Relaxed surfaces of CaIn2 (P63/mmc)

Miller indices refer to the conventional cell with roughly a = 4.9 Å, c = 7.8 Å. A slab's termination, or an adsorbate's site, needn't be the most stable one. Unless it was free, the lattice is the bulk crystal's, which may come from another functional.

A (10-12) slab with N added as an adsorbate (Ca12In24N), relaxed in r2SCAN with the first 22 atoms held:
37
Lattice="9.7973 0 0 0 11.5276 0 0 0 22.293" pbc="T T F"
In 0 7.787 6.606
In 4.899 7.787 6.606
In 2.449 2.094 6.694
In 7.348 2.094 6.694
Ca 2.449 9.929 6.915
Ca 7.348 9.929 6.915
Ca 0 4.223 6.972
Ca 4.899 4.223 6.972
In 2.449 6.536 7.543
In 7.348 6.536 7.543
In 0 0.815 7.641
In 4.899 0.815 7.641
In 0 9.742 9.132
In 4.899 9.742 9.132
In 2.449 4.505 9.704
In 7.348 4.505 9.704
Ca 2.449 0.839 9.897
Ca 7.348 0.839 9.897
Ca 0 6.603 9.897
Ca 4.899 6.603 9.897
In 0 2.938 10.089
In 4.899 2.938 10.089
In 2.435 9.235 10.714
In 7.362 9.235 10.714
In 2.514 6.608 12.114
In 7.283 6.608 12.114
In 4.899 0.999 12.313
In 0 1.154 12.452
Ca 2.266 3.283 12.926
Ca 7.531 3.283 12.926
Ca 0 9.106 12.936
Ca 4.899 9.093 12.898
N 0 3.41 13.145
In 4.899 5.267 13.14
In 0 5.534 13.128
In 2.447 11.218 13.171
In 7.35 11.218 13.171

A (10-12) slab with N added as an adsorbate (Ca12In24N), relaxed in r2SCAN with the first 22 atoms held:
37
Lattice="9.7973 0 0 0 11.5276 0 0 0 22.293" pbc="T T F"
In 0 7.787 6.606
In 4.899 7.787 6.606
In 2.449 2.094 6.694
In 7.348 2.094 6.694
Ca 2.449 9.929 6.915
Ca 7.348 9.929 6.915
Ca 0 4.223 6.972
Ca 4.899 4.223 6.972
In 2.449 6.536 7.543
In 7.348 6.536 7.543
In 0 0.815 7.641
In 4.899 0.815 7.641
In 0 9.742 9.132
In 4.899 9.742 9.132
In 2.449 4.505 9.704
In 7.348 4.505 9.704
Ca 2.449 0.839 9.897
Ca 7.348 0.839 9.897
Ca 0 6.603 9.897
Ca 4.899 6.603 9.897
In 0 2.938 10.089
In 4.899 2.938 10.089
In 2.449 9.012 10.564
In 7.348 9.218 10.716
In 2.449 6.506 12.101
In 5.021 0.938 12.228
In 9.675 0.938 12.228
In 7.348 6.63 12.155
Ca 2.449 3.246 12.825
Ca 7.348 3.237 12.877
Ca 0.232 9.058 12.899
Ca 4.666 9.058 12.899
N 2.449 9.448 12.875
In 2.449 0.026 13.114
In 4.916 5.342 13.105
In 9.78 5.342 13.105
In 7.348 11.118 13.311
